Relaxed crystal structures

MnCl3 (R-3), relaxed in r2SCAN+U+rVV10:
{"group": "R-3", "cell": {"a": 6.025, "c": 16.413}, "sites": [["Mn", "3a", 0, 0, 0], ["Mn", "3b", 0, 0, 0.5], ["Cl", "18f", 0.3258, 0.3439, 0.0849]]}

Mn2Cl5 (Cc), relaxed in r2SCAN+U+rVV10:
{"group": "Cc", "cell": {"a": 15.659, "b": 6.483, "c": 6.692, "beta": 109.27}, "sites": [["Mn", "4a", 0.143, 0.2799, 0.275], ["Mn", "4a", 0.3672, 0.1868, 0.6566], ["Cl", "4a", 0.0071, 0.1105, 0.2084], ["Cl", "4a", 0.0978, 0.3982, 0.9351], ["Cl", "4a", 0.1993, 0.1065, 0.5943], ["Cl", "4a", 0.2901, 0.3884, 0.3308], ["Cl", "4a", 0.4008, 0.1346, 0.026]]}

MnCl2 (P-1), relaxed in r2SCAN+U+rVV10:
{"group": "P-1", "cell": {"a": 7.347, "b": 11.009, "c": 5.743, "alpha": 89.88, "beta": 89.92, "gamma": 120.05}, "sites": [["Mn", "1b", 0, 0, 0.5], ["Mn", "1d", 0.5, 0, 0], ["Mn", "2i", 0.0009, 0.3312, -0.0029], ["Mn", "2i", 0.4945, 0.3297, -0.0062], ["Cl", "2i", 0.1688, 0.2247, 0.2523], ["Cl", "2i", 0.1685, 0.888, 0.2536], ["Cl", "2i", 0.6634, 0.8888, 0.2551], ["Cl", "2i", 0.6648, 0.2208, 0.2346], ["Cl", "2i", 0.1655, 0.5545, 0.2417], ["Cl", "2i", 0.6658, 0.5545, 0.2401]]}

Mn7S2Cl10 (P2/m), relaxed in r2SCAN+U+rVV10:
{"group": "P2/m", "cell": {"a": 12.087, "b": 3.67, "c": 10.522, "beta": 116.79}, "sites": [["Mn", "1a", 0, 0, 0], ["Mn", "1c", 0, 0, 0.5], ["Mn", "1e", 0.5, 0.5, 0], ["Mn", "2m", 0.3288, 0, 0.1621], ["Mn", "2n", 0.1805, 0.5, 0.3396], ["S", "2n", 0.163, 0.5, 0.0942], ["Cl", "2m", 0.0033, 0, 0.2594], ["Cl", "2n", 0.8388, 0.5, 0.4278], ["Cl", "2m", 0.6627, 0, 0.5834], ["Cl", "2n", 0.5067, 0.5, 0.7614], ["Cl", "2m", 0.337, 0, 0.9228]]}

Mn7S2Cl10 (P2/m), relaxed in r2SCAN+U+rVV10:
{"group": "P2/m", "cell": {"a": 7.165, "b": 3.67, "c": 16.246, "beta": 103.98}, "sites": [["Mn", "1a", 0, 0, 0], ["Mn", "1d", 0.5, 0, 0], ["Mn", "1f", 0, 0.5, 0.5], ["Mn", "2n", 0.3567, 0.5, 0.1666], ["Mn", "2m", 0.175, 0, 0.3368], ["S", "2n", 0.251, 0.5, 0.0091], ["Cl", "2m", 0.0966, 0, 0.1738], ["Cl", "2n", 0.9312, 0.5, 0.339], ["Cl", "2m", 0.7556, 0, 0.5022], ["Cl", "2m", 0.4056, 0, 0.8327], ["Cl", "2n", 0.5869, 0.5, 0.6703]]}

Mn7S2Cl10 (P-3m1), relaxed in r2SCAN+U+rVV10:
{"group": "P-3m1", "cell": {"a": 3.688, "c": 35.016}, "sites": [["Mn", "1a", 0, 0, 0], ["Mn", "2d", "2/3", "1/3", 0.0855], ["Mn", "2d", "2/3", "1/3", 0.2508], ["Mn", "2c", 0, 0, 0.4169], ["S", "2d", "1/3", "2/3", 0.0427], ["Cl", "2c", 0, 0, 0.1252], ["Cl", "2d", "1/3", "2/3", 0.2111], ["Cl", "2c", 0, 0, 0.2906], ["Cl", "2d", "2/3", "1/3", 0.3772], ["Cl", "2d", "1/3", "2/3", 0.4567]]}
